Relaxed structures from a DFT study of a free-standing 2.98 nm thick (100) film of Ta (Im-3m); 18 atomic layers

They can include metastable forms, forms that only their symmetry keeps from distorting, and reference structures, such as a clean host or a free molecule. Many lattices were held, and may come from another functional.

A film (18 Ta atoms), relaxed in PBEsol:
18
Lattice="3.3087 0 0 0 3.3087 0 0 0 43.1" pbc="T T F"
Ta 1.654 1.654 7.921
Ta 0 0 9.332
Ta 1.654 1.654 10.958
Ta 0 0 12.629
Ta 1.654 1.654 14.228
Ta 0 0 15.862
Ta 1.654 1.654 17.494
Ta 0 0 19.112
Ta 1.654 1.654 20.737
Ta 0 0 22.363
Ta 1.654 1.654 23.988
Ta 0 0 25.606
Ta 1.654 1.654 27.238
Ta 0 0 28.872
Ta 1.654 1.654 30.471
Ta 0 0 32.142
Ta 1.654 1.654 33.768
Ta 0 0 35.179

A film (18 Ta atoms), relaxed in r2SCAN:
18
Lattice="3.3087 0 0 0 3.3087 0 0 0 43.1" pbc="T T F"
Ta 1.654 1.654 7.691
Ta 0 0 9.124
Ta 1.654 1.654 10.772
Ta 0 0 12.475
Ta 1.654 1.654 14.107
Ta 0 0 15.766
Ta 1.654 1.654 17.434
Ta 0 0 19.075
Ta 1.654 1.654 20.721
Ta 0 0 22.379
Ta 1.654 1.654 24.025
Ta 0 0 25.666
Ta 1.654 1.654 27.334
Ta 0 0 28.993
Ta 1.654 1.654 30.625
Ta 0 0 32.328
Ta 1.654 1.654 33.976
Ta 0 0 35.409
